Relaxed structures from a DFT study of these cases:
- Hf(NO3)4 adsorbed on bare TiN(100)
- the reaction Hf(NO3)4 → HfN3O9* + NO3* (in which further bonds part too) on bare TiN(100)

They can include metastable forms and reference structures, such as a clean host or a free molecule. Learned potentials proposed many of the starting structures, and made any amorphous part.

A slab (HfN56O12Ti52), relaxed in r2SCAN+rVV10 with the first 52 atoms held:
121
Lattice="10.77 0 0 0 10.77 0 0 0 27.5" pbc="T T F"
N 0 0 6
Ti 2.071 0.414 6
N 4.142 0.828 6
Ti 6.214 1.243 6
N 8.285 1.657 6
Ti 10.356 2.071 6
N 1.657 2.485 6
Ti 3.728 2.9 6
N 5.799 3.314 6
Ti 7.87 3.728 6
N 9.942 4.142 6
Ti 1.243 4.557 6
N 3.314 4.971 6
Ti 5.385 5.385 6
N 7.456 5.799 6
Ti 9.527 6.214 6
N 0.828 6.628 6
Ti 2.9 7.042 6
N 4.971 7.456 6
Ti 7.042 7.87 6
N 9.113 8.285 6
Ti 0.414 8.699 6
N 2.485 9.113 6
Ti 4.557 9.527 6
N 6.628 9.942 6
Ti 8.699 10.356 6
Ti 0 0 8.112
N 2.071 0.414 8.112
Ti 4.142 0.828 8.112
N 6.214 1.243 8.112
Ti 8.285 1.657 8.112
N 10.356 2.071 8.112
Ti 1.657 2.485 8.112
N 3.728 2.9 8.112
Ti 5.799 3.314 8.112
N 7.87 3.728 8.112
Ti 9.942 4.142 8.112
N 1.243 4.557 8.112
Ti 3.314 4.971 8.112
N 5.385 5.385 8.112
Ti 7.456 5.799 8.112
N 9.527 6.214 8.112
Ti 0.828 6.628 8.112
N 2.9 7.042 8.112
Ti 4.971 7.456 8.112
N 7.042 7.87 8.112
Ti 9.113 8.285 8.112
N 0.414 8.699 8.112
Ti 2.485 9.113 8.112
N 4.557 9.527 8.112
Ti 6.628 9.942 8.112
N 8.699 10.356 8.112
N 0.003 0.007 10.246
Ti 2.096 0.45 10.217
N 4.146 0.835 10.25
Ti 10.334 2.098 10.249
Ti 3.749 2.893 10.241
N 9.938 4.137 10.236
Ti 1.247 4.534 10.244
Ti 5.375 5.363 10.223
N 7.456 5.79 10.248
Ti 9.535 6.172 10.231
N 0.834 6.622 10.24
Ti 2.924 7.028 10.234
Ti 7.023 7.878 10.22
N 9.112 8.284 10.238
Ti 0.416 8.697 10.209
N 2.487 9.117 10.235
Ti 4.562 9.555 10.22
N 6.625 9.95 10.236
Ti 8.674 10.398 10.214
Ti 6.204 1.26 10.26
N 8.278 1.656 10.262
N 1.656 2.489 10.27
N 5.799 3.315 10.259
Ti 7.866 3.685 10.252
N 3.315 4.967 10.263
N 4.971 7.455 10.267
Ti 7.457 5.825 12.229
Ti 0.831 6.64 12.229
Ti 9.133 8.273 12.218
Ti 2.478 9.108 12.218
Ti 10.769 10.765 12.228
N 2.062 0.408 12.344
N 10.367 2.033 12.34
N 3.737 2.89 12.268
N 7.844 3.736 12.299
N 1.242 4.589 12.29
Ti 4.979 7.466 12.348
N 7.072 7.858 12.325
N 4.533 9.527 12.263
Ti 6.641 9.873 12.287
N 8.714 10.331 12.316
N 6.213 1.227 12.372
Ti 1.667 2.498 12.385
Ti 9.938 4.146 12.389
Ti 3.294 4.983 12.381
N 5.39 5.405 12.356
N 9.523 6.242 12.357
N 2.893 7.053 12.378
N 0.415 8.702 12.37
Ti 4.106 0.813 12.612
Ti 8.305 1.624 12.65
Ti 5.799 3.377 12.596
O 9.905 4.084 14.339
O 4.3 0.782 14.36
O 8.084 1.497 14.383
O 1.892 2.843 14.392
O 5.84 3.21 14.372
O 3.068 4.64 14.404
O 6.407 9.816 14.415
O 5.176 7.964 14.482
Hf 6.136 1.361 14.975
N 5.538 9.025 15.04
N 2.475 3.742 15.061
N 9.857 3.975 15.504
O 5.153 9.364 16.125
O 7.08 0.732 16.876
O 5.305 1.938 16.909
N 6.186 1.298 17.615
O 6.169 1.245 18.799

A slab (HfN56O12Ti52), relaxed in r2SCAN+rVV10 with the first 52 atoms held:
121
Lattice="10.77 0 0 0 10.77 0 0 0 27.5" pbc="T T F"
N 0 0 6
Ti 2.071 0.414 6
N 4.142 0.828 6
Ti 6.214 1.243 6
N 8.285 1.657 6
Ti 10.356 2.071 6
N 1.657 2.485 6
Ti 3.728 2.9 6
N 5.799 3.314 6
Ti 7.87 3.728 6
N 9.942 4.142 6
Ti 1.243 4.557 6
N 3.314 4.971 6
Ti 5.385 5.385 6
N 7.456 5.799 6
Ti 9.527 6.214 6
N 0.828 6.628 6
Ti 2.9 7.042 6
N 4.971 7.456 6
Ti 7.042 7.87 6
N 9.113 8.285 6
Ti 0.414 8.699 6
N 2.485 9.113 6
Ti 4.557 9.527 6
N 6.628 9.942 6
Ti 8.699 10.356 6
Ti 0 0 8.112
N 2.071 0.414 8.112
Ti 4.142 0.828 8.112
N 6.214 1.243 8.112
Ti 8.285 1.657 8.112
N 10.356 2.071 8.112
Ti 1.657 2.485 8.112
N 3.728 2.9 8.112
Ti 5.799 3.314 8.112
N 7.87 3.728 8.112
Ti 9.942 4.142 8.112
N 1.243 4.557 8.112
Ti 3.314 4.971 8.112
N 5.385 5.385 8.112
Ti 7.456 5.799 8.112
N 9.527 6.214 8.112
Ti 0.828 6.628 8.112
N 2.9 7.042 8.112
Ti 4.971 7.456 8.112
N 7.042 7.87 8.112
Ti 9.113 8.285 8.112
N 0.414 8.699 8.112
Ti 2.485 9.113 8.112
N 4.557 9.527 8.112
Ti 6.628 9.942 8.112
N 8.699 10.356 8.112
Ti 2.055 0.41 10.22
Ti 6.243 1.233 10.22
Ti 10.333 2.043 10.232
N 1.651 2.48 10.25
Ti 3.732 2.878 10.225
N 5.806 3.314 10.238
Ti 7.908 3.707 10.234
Ti 1.212 4.541 10.245
N 3.309 4.964 10.238
Ti 5.39 5.387 10.218
N 7.457 5.798 10.248
Ti 9.523 6.225 10.224
N 0.823 6.631 10.246
Ti 2.89 7.039 10.22
N 4.977 7.46 10.24
Ti 7.08 7.902 10.241
Ti 0.358 8.717 10.232
N 2.476 9.108 10.241
Ti 4.568 9.546 10.214
N 0.002 0 10.26
N 4.146 0.828 10.259
N 8.286 1.658 10.259
N 9.944 4.136 10.257
N 9.108 8.293 10.286
N 6.631 9.944 10.262
Ti 8.708 10.371 10.259
Ti 1.682 2.488 12.241
Ti 5.791 3.324 12.226
Ti 3.311 4.969 12.231
Ti 7.457 5.811 12.235
Ti 0.824 6.616 12.235
Ti 4.958 7.442 12.225
Ti 2.49 9.105 12.223
N 2.092 0.407 12.313
N 6.219 1.263 12.278
N 10.361 2.085 12.304
N 7.848 3.735 12.337
N 9.529 6.198 12.262
N 0.427 8.685 12.35
N 4.53 9.497 12.294
N 8.7 10.388 12.273
Ti 4.155 0.82 12.362
N 3.73 2.904 12.371
Ti 9.951 4.127 12.393
N 1.263 4.558 12.374
N 5.384 5.385 12.373
N 2.896 7.037 12.375
N 7.017 7.857 12.364
Ti 6.594 9.937 12.365
Ti 8.248 1.668 12.609
Ti 9.093 8.303 12.616
Ti 0.029 10.756 12.584
O 0.147 0.116 14.375
O 4.49 0.696 14.405
O 8.219 1.589 14.41
O 9.919 4.33 14.429
O 6.251 10.118 14.403
N 8.957 8.834 14.512
O 9.131 7.572 14.613
N 5.46 0.132 15.039
Hf 9.575 0.819 15.595
N 10.08 3.944 15.601
O 8.871 9.542 15.558
O 10.448 2.71 15.704
O 5.609 0.324 16.212
O 10.742 0.303 17.446
O 8.657 0.842 17.586
N 9.735 0.485 18.226
O 9.77 0.345 19.404

A slab (HfN56O12Ti52), relaxed in r2SCAN+rVV10 with the first 52 atoms held:
121
Lattice="10.77 0 0 0 10.77 0 0 0 27.5" pbc="T T F"
N 0 0 6
Ti 2.071 0.414 6
N 4.142 0.828 6
Ti 6.214 1.243 6
N 8.285 1.657 6
Ti 10.356 2.071 6
N 1.657 2.485 6
Ti 3.728 2.9 6
N 5.799 3.314 6
Ti 7.87 3.728 6
N 9.942 4.142 6
Ti 1.243 4.557 6
N 3.314 4.971 6
Ti 5.385 5.385 6
N 7.456 5.799 6
Ti 9.527 6.214 6
N 0.828 6.628 6
Ti 2.9 7.042 6
N 4.971 7.456 6
Ti 7.042 7.87 6
N 9.113 8.285 6
Ti 0.414 8.699 6
N 2.485 9.113 6
Ti 4.557 9.527 6
N 6.628 9.942 6
Ti 8.699 10.356 6
Ti 0 0 8.112
N 2.071 0.414 8.112
Ti 4.142 0.828 8.112
N 6.214 1.243 8.112
Ti 8.285 1.657 8.112
N 10.356 2.071 8.112
Ti 1.657 2.485 8.112
N 3.728 2.9 8.112
Ti 5.799 3.314 8.112
N 7.87 3.728 8.112
Ti 9.942 4.142 8.112
N 1.243 4.557 8.112
Ti 3.314 4.971 8.112
N 5.385 5.385 8.112
Ti 7.456 5.799 8.112
N 9.527 6.214 8.112
Ti 0.828 6.628 8.112
N 2.9 7.042 8.112
Ti 4.971 7.456 8.112
N 7.042 7.87 8.112
Ti 9.113 8.285 8.112
N 0.414 8.699 8.112
Ti 2.485 9.113 8.112
N 4.557 9.527 8.112
Ti 6.628 9.942 8.112
N 8.699 10.356 8.112
Ti 2.08 0.437 10.22
N 4.149 0.834 10.244
Ti 10.337 2.069 10.224
Ti 3.759 2.9 10.224
Ti 7.849 3.684 10.226
N 9.938 4.136 10.248
Ti 1.252 4.538 10.233
N 3.319 4.972 10.241
Ti 5.392 5.372 10.226
N 7.458 5.794 10.246
Ti 9.528 6.2 10.223
N 0.834 6.622 10.237
Ti 2.92 7.045 10.23
Ti 7.022 7.885 10.233
N 9.107 8.287 10.239
Ti 0.41 8.693 10.213
N 2.485 9.117 10.233
Ti 4.567 9.541 10.221
N 6.621 9.952 10.246
Ti 8.67 10.385 10.219
N 10.767 10.768 10.236
Ti 6.221 1.257 10.265
N 8.28 1.652 10.271
N 1.658 2.487 10.262
N 5.803 3.313 10.266
N 4.972 7.456 10.257
Ti 9.955 4.144 12.241
Ti 3.311 4.987 12.234
Ti 7.462 5.816 12.232
Ti 0.83 6.625 12.232
Ti 9.126 8.273 12.224
Ti 2.473 9.101 12.219
Ti 0.008 10.76 12.224
N 2.051 0.385 12.32
Ti 4.077 0.828 12.301
Ti 1.664 2.474 12.338
N 3.729 2.93 12.275
N 7.886 3.744 12.321
N 5.391 5.403 12.349
Ti 4.975 7.491 12.343
N 7.072 7.863 12.346
N 4.514 9.54 12.287
Ti 6.617 9.892 12.308
N 8.71 10.329 12.32
N 10.367 2.065 12.354
N 1.247 4.563 12.378
N 9.534 6.208 12.38
N 2.892 7.047 12.382
N 0.41 8.692 12.374
N 6.195 1.226 12.455
Ti 8.33 1.636 12.599
Ti 5.794 3.364 12.595
O 3.99 1.115 14.443
O 8.18 1.541 14.37
O 2.089 2.275 14.447
O 5.769 3.205 14.376
O 6.273 9.864 14.435
O 5.222 7.895 14.456
Hf 6.322 1.402 15.016
N 3.176 2.002 15.016
N 5.795 8.804 15.105
O 3.502 2.492 16.058
O 5.926 8.766 16.295
O 7.931 3.719 16.386
N 7.033 3.013 16.569
O 7.488 0.524 16.759
O 5.357 0.705 16.864
N 6.441 0.344 17.48
O 6.449 10.665 18.58

A slab (HfN56O12Ti52), relaxed in r2SCAN+rVV10 with the first 52 atoms held:
121
Lattice="10.77 0 0 0 10.77 0 0 0 27.5" pbc="T T F"
N 0 0 6
Ti 2.071 0.414 6
N 4.142 0.828 6
Ti 6.214 1.243 6
N 8.285 1.657 6
Ti 10.356 2.071 6
N 1.657 2.485 6
Ti 3.728 2.9 6
N 5.799 3.314 6
Ti 7.87 3.728 6
N 9.942 4.142 6
Ti 1.243 4.557 6
N 3.314 4.971 6
Ti 5.385 5.385 6
N 7.456 5.799 6
Ti 9.527 6.214 6
N 0.828 6.628 6
Ti 2.9 7.042 6
N 4.971 7.456 6
Ti 7.042 7.87 6
N 9.113 8.285 6
Ti 0.414 8.699 6
N 2.485 9.113 6
Ti 4.557 9.527 6
N 6.628 9.942 6
Ti 8.699 10.356 6
Ti 0 0 8.112
N 2.071 0.414 8.112
Ti 4.142 0.828 8.112
N 6.214 1.243 8.112
Ti 8.285 1.657 8.112
N 10.356 2.071 8.112
Ti 1.657 2.485 8.112
N 3.728 2.9 8.112
Ti 5.799 3.314 8.112
N 7.87 3.728 8.112
Ti 9.942 4.142 8.112
N 1.243 4.557 8.112
Ti 3.314 4.971 8.112
N 5.385 5.385 8.112
Ti 7.456 5.799 8.112
N 9.527 6.214 8.112
Ti 0.828 6.628 8.112
N 2.9 7.042 8.112
Ti 4.971 7.456 8.112
N 7.042 7.87 8.112
Ti 9.113 8.285 8.112
N 0.414 8.699 8.112
Ti 2.485 9.113 8.112
N 4.557 9.527 8.112
Ti 6.628 9.942 8.112
N 8.699 10.356 8.112
Ti 2.056 0.423 10.227
N 4.141 0.837 10.245
Ti 6.239 1.236 10.225
Ti 10.32 2.058 10.234
Ti 3.739 2.933 10.231
N 5.801 3.314 10.247
Ti 7.86 3.738 10.216
N 9.949 4.142 10.237
Ti 1.264 4.562 10.238
N 7.461 5.799 10.213
Ti 9.479 6.204 10.231
Ti 2.925 7.021 10.244
N 4.975 7.455 10.238
Ti 7.033 7.844 10.239
Ti 0.406 8.699 10.227
N 2.483 9.11 10.244
Ti 4.575 9.517 10.218
Ti 8.665 10.369 10.247
N 8.279 1.648 10.28
N 1.652 2.491 10.25
N 3.333 4.978 10.278
Ti 5.43 5.401 10.256
N 0.824 6.626 10.258
N 9.107 8.289 10.253
N 6.623 9.935 10.276
N 10.754 10.767 10.252
Ti 4.128 0.836 12.228
Ti 1.674 2.498 12.248
N 7.923 3.716 12.165
Ti 9.944 4.129 12.226
N 7.069 7.873 12.226
Ti 9.098 8.283 12.25
Ti 2.467 9.118 12.231
Ti 10.753 0.012 12.252
N 6.174 1.216 12.302
Ti 5.805 3.315 12.314
N 5.463 5.391 12.342
Ti 0.846 6.628 12.253
Ti 4.975 7.469 12.346
N 4.51 9.553 12.264
N 2.057 0.418 12.382
N 10.343 2.074 12.382
N 3.736 2.895 12.373
N 1.246 4.559 12.381
Ti 3.319 4.975 12.378
N 9.515 6.203 12.366
N 2.888 7.054 12.377
N 0.404 8.697 12.38
Ti 6.58 9.914 12.435
N 8.682 10.364 12.416
Ti 8.228 1.661 12.566
Ti 7.512 5.829 12.906
N 6.735 3.175 14.325
N 5.425 8.126 14.322
O 7.659 2.124 14.374
O 7.502 4.389 14.436
O 6.102 9.216 14.38
O 4.046 5.134 14.454
O 7.434 6.596 14.541
O 5.942 3.308 15.434
O 5.236 7.523 15.425
O 2.224 4.711 15.596
N 3.398 4.967 15.574
Hf 6.218 5.461 15.7
O 4.127 5.108 16.592
O 7.835 4.974 17.085
O 6.32 6.352 17.702
N 7.417 5.75 18.032
O 7.969 5.894 19.07

A slab (HfN56O12Ti52), relaxed in r2SCAN+rVV10 with the first 52 atoms held:
121
Lattice="10.77 0 0 0 10.77 0 0 0 27.5" pbc="T T F"
N 0 0 6
Ti 2.071 0.414 6
N 4.142 0.828 6
Ti 6.214 1.243 6
N 8.285 1.657 6
Ti 10.356 2.071 6
N 1.657 2.485 6
Ti 3.728 2.9 6
N 5.799 3.314 6
Ti 7.87 3.728 6
N 9.942 4.142 6
Ti 1.243 4.557 6
N 3.314 4.971 6
Ti 5.385 5.385 6
N 7.456 5.799 6
Ti 9.527 6.214 6
N 0.828 6.628 6
Ti 2.9 7.042 6
N 4.971 7.456 6
Ti 7.042 7.87 6
N 9.113 8.285 6
Ti 0.414 8.699 6
N 2.485 9.113 6
Ti 4.557 9.527 6
N 6.628 9.942 6
Ti 8.699 10.356 6
Ti 0 0 8.112
N 2.071 0.414 8.112
Ti 4.142 0.828 8.112
N 6.214 1.243 8.112
Ti 8.285 1.657 8.112
N 10.356 2.071 8.112
Ti 1.657 2.485 8.112
N 3.728 2.9 8.112
Ti 5.799 3.314 8.112
N 7.87 3.728 8.112
Ti 9.942 4.142 8.112
N 1.243 4.557 8.112
Ti 3.314 4.971 8.112
N 5.385 5.385 8.112
Ti 7.456 5.799 8.112
N 9.527 6.214 8.112
Ti 0.828 6.628 8.112
N 2.9 7.042 8.112
Ti 4.971 7.456 8.112
N 7.042 7.87 8.112
Ti 9.113 8.285 8.112
N 0.414 8.699 8.112
Ti 2.485 9.113 8.112
N 4.557 9.527 8.112
Ti 6.628 9.942 8.112
N 8.699 10.356 8.112
Ti 2.052 0.399 10.209
N 4.141 0.836 10.248
Ti 6.22 1.253 10.228
N 8.285 1.653 10.246
Ti 10.35 2.054 10.224
N 1.653 2.493 10.242
Ti 3.737 2.938 10.233
N 5.794 3.319 10.248
Ti 7.835 3.728 10.228
N 9.937 4.139 10.241
Ti 1.266 4.605 10.22
Ti 5.339 5.392 10.243
Ti 9.576 6.222 10.229
N 0.834 6.625 10.226
Ti 7.029 7.864 10.232
Ti 0.443 8.672 10.242
N 2.49 9.117 10.238
Ti 4.547 9.512 10.228
Ti 8.729 10.352 10.234
N 3.31 4.977 10.292
N 7.454 5.802 10.258
Ti 2.876 7.032 10.257
N 4.963 7.459 10.266
N 9.117 8.281 10.25
N 6.634 9.941 10.251
N 0.004 10.761 10.277
Ti 4.159 0.831 12.228
Ti 8.298 1.644 12.248
Ti 1.63 2.478 12.219
Ti 9.916 4.145 12.22
Ti 7.437 5.806 12.244
Ti 9.142 8.267 12.248
N 0.389 8.65 12.231
Ti 6.639 9.938 12.246
N 2.088 0.46 12.252
N 3.701 2.905 12.346
N 1.181 4.509 12.258
N 5.384 5.414 12.31
N 2.891 7.102 12.264
Ti 4.966 7.51 12.342
N 6.221 1.235 12.374
N 10.357 2.068 12.383
Ti 5.825 3.282 12.364
N 7.882 3.732 12.367
N 9.553 6.198 12.353
N 7.05 7.864 12.38
Ti 2.467 9.155 12.374
N 4.566 9.556 12.363
N 8.707 10.346 12.386
Ti 0.026 10.759 12.459
Ti 3.361 4.934 12.699
Ti 0.886 6.577 12.876
O 2.422 5.51 14.18
N 1.77 9.56 14.27
O 0.688 10.29 14.323
O 5.609 3.547 14.388
O 4.335 7.469 14.498
N 4.624 4.368 14.588
O 0.56 7.073 14.563
O 2.139 9.064 15.418
Hf 2.316 6.941 15.543
N 4.954 7.838 15.605
O 6.065 8.283 15.582
O 4.539 4.862 15.688
O 4.244 7.672 16.628
O 1.963 5.384 17.005
O 1.375 7.385 17.513
N 1.418 6.161 17.902
O 1.013 5.767 18.943

A slab (HfN56O12Ti52), relaxed in r2SCAN+rVV10 with the first 52 atoms held:
121
Lattice="10.77 0 0 0 10.77 0 0 0 27.5" pbc="T T F"
N 0 0 6
Ti 2.071 0.414 6
N 4.142 0.828 6
Ti 6.214 1.243 6
N 8.285 1.657 6
Ti 10.356 2.071 6
N 1.657 2.485 6
Ti 3.728 2.9 6
N 5.799 3.314 6
Ti 7.87 3.728 6
N 9.942 4.142 6
Ti 1.243 4.557 6
N 3.314 4.971 6
Ti 5.385 5.385 6
N 7.456 5.799 6
Ti 9.527 6.214 6
N 0.828 6.628 6
Ti 2.9 7.042 6
N 4.971 7.456 6
Ti 7.042 7.87 6
N 9.113 8.285 6
Ti 0.414 8.699 6
N 2.485 9.113 6
Ti 4.557 9.527 6
N 6.628 9.942 6
Ti 8.699 10.356 6
Ti 0 0 8.112
N 2.071 0.414 8.112
Ti 4.142 0.828 8.112
N 6.214 1.243 8.112
Ti 8.285 1.657 8.112
N 10.356 2.071 8.112
Ti 1.657 2.485 8.112
N 3.728 2.9 8.112
Ti 5.799 3.314 8.112
N 7.87 3.728 8.112
Ti 9.942 4.142 8.112
N 1.243 4.557 8.112
Ti 3.314 4.971 8.112
N 5.385 5.385 8.112
Ti 7.456 5.799 8.112
N 9.527 6.214 8.112
Ti 0.828 6.628 8.112
N 2.9 7.042 8.112
Ti 4.971 7.456 8.112
N 7.042 7.87 8.112
Ti 9.113 8.285 8.112
N 0.414 8.699 8.112
Ti 2.485 9.113 8.112
N 4.557 9.527 8.112
Ti 6.628 9.942 8.112
N 8.699 10.356 8.112
Ti 2.054 0.398 10.216
N 4.141 0.828 10.242
Ti 6.222 1.233 10.224
N 8.288 1.657 10.243
Ti 10.356 2.063 10.234
N 1.656 2.492 10.243
Ti 3.724 2.93 10.208
N 5.8 3.317 10.24
Ti 7.869 3.733 10.233
N 9.948 4.145 10.248
Ti 1.261 4.601 10.22
Ti 5.346 5.403 10.226
Ti 9.562 6.221 10.225
N 0.828 6.63 10.249
Ti 2.884 7.027 10.245
Ti 7.025 7.865 10.239
N 9.113 8.284 10.245
Ti 0.435 8.678 10.232
Ti 4.54 9.498 10.234
N 6.629 9.936 10.245
Ti 8.723 10.359 10.235
N 3.312 4.973 10.253
N 7.454 5.802 10.26
N 4.96 7.454 10.263
N 2.486 9.11 10.252
N 0.003 10.764 10.26
Ti 4.153 0.825 12.222
Ti 8.293 1.653 12.246
Ti 1.657 2.48 12.227
Ti 5.811 3.308 12.23
Ti 9.936 4.15 12.24
Ti 9.113 8.277 12.237
Ti 6.626 9.938 12.242
N 2.089 0.454 12.3
N 3.736 2.884 12.321
N 1.231 4.547 12.313
N 5.399 5.372 12.327
Ti 7.445 5.803 12.251
N 2.891 7.046 12.278
N 0.393 8.674 12.29
Ti 0.01 0.007 12.375
N 6.217 1.243 12.379
N 10.36 2.077 12.377
N 7.872 3.73 12.385
N 9.526 6.211 12.361
Ti 4.957 7.472 12.372
N 7.04 7.87 12.383
Ti 2.468 9.151 12.353
N 4.555 9.546 12.363
N 8.695 10.351 12.375
Ti 3.326 4.924 12.613
Ti 0.851 6.641 12.673
O 3.296 4.886 14.369
O 1.093 6.697 14.42
O 2.16 9.397 14.376
O 0.326 10.515 14.405
O 4.52 7.323 14.456
N 1.238 9.926 15.054
N 5.41 6.777 15.238
Hf 2.551 6.189 15.704
O 1.115 4.543 16.119
O 4.874 6.19 16.172
O 2.995 8.02 16.8
N 1.795 4.071 17.105
O 2.865 4.762 17.337
O 1.137 7.044 17.259
N 1.9 8.04 17.51
O 1.486 3.106 17.727
O 1.661 8.895 18.298

A slab (HfN56O12Ti52), relaxed in r2SCAN+rVV10 with the first 52 atoms held:
121
Lattice="10.77 0 0 0 10.77 0 0 0 27.5" pbc="T T F"
N 0 0 6
Ti 2.071 0.414 6
N 4.142 0.828 6
Ti 6.214 1.243 6
N 8.285 1.657 6
Ti 10.356 2.071 6
N 1.657 2.485 6
Ti 3.728 2.9 6
N 5.799 3.314 6
Ti 7.87 3.728 6
N 9.942 4.142 6
Ti 1.243 4.557 6
N 3.314 4.971 6
Ti 5.385 5.385 6
N 7.456 5.799 6
Ti 9.527 6.214 6
N 0.828 6.628 6
Ti 2.9 7.042 6
N 4.971 7.456 6
Ti 7.042 7.87 6
N 9.113 8.285 6
Ti 0.414 8.699 6
N 2.485 9.113 6
Ti 4.557 9.527 6
N 6.628 9.942 6
Ti 8.699 10.356 6
Ti 0 0 8.112
N 2.071 0.414 8.112
Ti 4.142 0.828 8.112
N 6.214 1.243 8.112
Ti 8.285 1.657 8.112
N 10.356 2.071 8.112
Ti 1.657 2.485 8.112
N 3.728 2.9 8.112
Ti 5.799 3.314 8.112
N 7.87 3.728 8.112
Ti 9.942 4.142 8.112
N 1.243 4.557 8.112
Ti 3.314 4.971 8.112
N 5.385 5.385 8.112
Ti 7.456 5.799 8.112
N 9.527 6.214 8.112
Ti 0.828 6.628 8.112
N 2.9 7.042 8.112
Ti 4.971 7.456 8.112
N 7.042 7.87 8.112
Ti 9.113 8.285 8.112
N 0.414 8.699 8.112
Ti 2.485 9.113 8.112
N 4.557 9.527 8.112
Ti 6.628 9.942 8.112
N 8.699 10.356 8.112
Ti 2.051 0.41 10.245
Ti 6.219 1.238 10.226
Ti 10.361 2.055 10.232
N 1.655 2.484 10.233
Ti 3.72 2.879 10.228
N 5.8 3.311 10.24
Ti 7.888 3.72 10.215
Ti 1.237 4.547 10.227
Ti 5.368 5.379 10.233
N 7.453 5.8 10.239
Ti 9.532 6.206 10.23
Ti 2.897 7.041 10.237
N 4.967 7.458 10.246
Ti 7.039 7.878 10.228
N 9.118 8.29 10.244
Ti 0.431 8.736 10.229
Ti 4.527 9.542 10.226
Ti 8.733 10.38 10.224
N 0.001 0.003 10.254
N 4.14 0.826 10.26
N 8.285 1.659 10.255
N 9.943 4.14 10.259
N 3.309 4.965 10.26
N 0.827 6.634 10.251
N 2.485 9.112 10.265
N 6.633 9.944 10.251
Ti 5.796 3.314 12.229
Ti 7.451 5.808 12.231
Ti 0.825 6.61 12.245
Ti 4.975 7.447 12.244
Ti 9.116 8.288 12.234
Ti 6.63 9.939 12.242
N 2.057 0.437 12.294
N 10.368 2.071 12.277
Ti 1.655 2.526 12.282
N 3.75 2.883 12.308
N 7.842 3.753 12.294
N 1.218 4.568 12.32
Ti 3.302 4.958 12.332
N 0.411 8.693 12.349
N 4.586 9.511 12.301
Ti 4.18 0.816 12.405
N 6.222 1.242 12.36
Ti 8.294 1.677 12.354
Ti 9.916 4.147 12.367
N 5.387 5.381 12.379
N 9.518 6.221 12.38
N 2.896 7.033 12.373
N 7.043 7.873 12.38
Ti 2.496 9.089 12.417
N 8.704 10.353 12.354
Ti 10.76 0.017 12.641
O 0.218 0.127 14.395
O 3.936 0.581 14.369
O 8.497 1.979 14.406
O 1.919 2.585 14.448
O 9.773 3.794 14.406
O 2.677 9.383 14.366
O 3.111 4.466 14.496
N 9.283 2.776 15.028
N 2.85 3.368 15.016
N 3.771 10.054 15.086
Hf 2.012 0.442 15.216
O 3.375 2.949 16.016
O 9.546 2.597 16.186
O 1.399 9.886 16.886
O 1.548 1.239 17.173
N 1.209 0.09 17.699
O 0.784 10.751 18.8

A slab (HfN56O12Ti52), relaxed in r2SCAN+rVV10 with the first 52 atoms held:
121
Lattice="10.77 0 0 0 10.77 0 0 0 27.5" pbc="T T F"
N 0 0 6
Ti 2.071 0.414 6
N 4.142 0.828 6
Ti 6.214 1.243 6
N 8.285 1.657 6
Ti 10.356 2.071 6
N 1.657 2.485 6
Ti 3.728 2.9 6
N 5.799 3.314 6
Ti 7.87 3.728 6
N 9.942 4.142 6
Ti 1.243 4.557 6
N 3.314 4.971 6
Ti 5.385 5.385 6
N 7.456 5.799 6
Ti 9.527 6.214 6
N 0.828 6.628 6
Ti 2.9 7.042 6
N 4.971 7.456 6
Ti 7.042 7.87 6
N 9.113 8.285 6
Ti 0.414 8.699 6
N 2.485 9.113 6
Ti 4.557 9.527 6
N 6.628 9.942 6
Ti 8.699 10.356 6
Ti 0 0 8.112
N 2.071 0.414 8.112
Ti 4.142 0.828 8.112
N 6.214 1.243 8.112
Ti 8.285 1.657 8.112
N 10.356 2.071 8.112
Ti 1.657 2.485 8.112
N 3.728 2.9 8.112
Ti 5.799 3.314 8.112
N 7.87 3.728 8.112
Ti 9.942 4.142 8.112
N 1.243 4.557 8.112
Ti 3.314 4.971 8.112
N 5.385 5.385 8.112
Ti 7.456 5.799 8.112
N 9.527 6.214 8.112
Ti 0.828 6.628 8.112
N 2.9 7.042 8.112
Ti 4.971 7.456 8.112
N 7.042 7.87 8.112
Ti 9.113 8.285 8.112
N 0.414 8.699 8.112
Ti 2.485 9.113 8.112
N 4.557 9.527 8.112
Ti 6.628 9.942 8.112
N 8.699 10.356 8.112
Ti 2.087 0.413 10.232
Ti 6.196 1.256 10.239
N 8.274 1.663 10.249
Ti 10.346 2.065 10.224
N 1.653 2.488 10.234
Ti 3.728 2.924 10.223
N 5.794 3.316 10.238
Ti 7.843 3.766 10.228
N 9.936 4.138 10.24
Ti 1.25 4.589 10.199
Ti 5.407 5.386 10.237
Ti 9.52 6.211 10.231
Ti 2.893 7.026 10.212
Ti 7.05 7.823 10.229
Ti 0.421 8.675 10.236
N 2.49 9.114 10.245
Ti 8.694 10.346 10.236
N 0.002 10.762 10.244
N 4.14 0.832 10.264
N 3.316 4.976 10.276
N 7.463 5.797 10.267
N 0.823 6.63 10.272
N 4.974 7.457 10.273
N 9.115 8.281 10.25
Ti 4.563 9.527 10.256
N 6.628 9.933 10.255
Ti 10.768 0.008 12.239
Ti 8.283 1.645 12.241
Ti 1.644 2.483 12.215
Ti 9.937 4.132 12.225
N 1.205 4.523 12.23
N 2.867 7.084 12.206
Ti 2.486 9.118 12.241
Ti 4.15 0.838 12.337
N 3.667 2.92 12.276
Ti 5.776 3.326 12.29
N 5.401 5.38 12.271
N 9.573 6.206 12.314
Ti 5.014 7.435 12.315
N 7.049 7.865 12.324
Ti 9.123 8.276 12.251
Ti 6.62 9.95 12.251
N 2.062 0.419 12.379
N 6.229 1.241 12.355
N 10.348 2.066 12.382
N 7.875 3.737 12.377
N 0.42 8.692 12.394
N 4.563 9.526 12.406
N 8.7 10.35 12.389
Ti 3.301 5.014 12.48
Ti 0.855 6.597 12.506
Ti 7.5 5.779 12.739
O 5.146 3.377 14.339
O 3.704 6.033 14.298
N 2.443 5.286 14.394
O 1.372 6.114 14.392
O 8.125 6.261 14.522
O 4.359 1.327 14.608
N 6.897 5.736 14.692
O 5.897 6.673 14.967
N 4.667 2.426 15.079
O 2.629 4.562 15.525
O 6.79 4.801 15.7
Hf 4.723 5.135 15.875
O 4.517 2.748 16.271
O 4.077 6.847 17.091
O 4.449 4.945 18.013
N 4.06 6.175 18.191
O 3.733 6.614 19.241
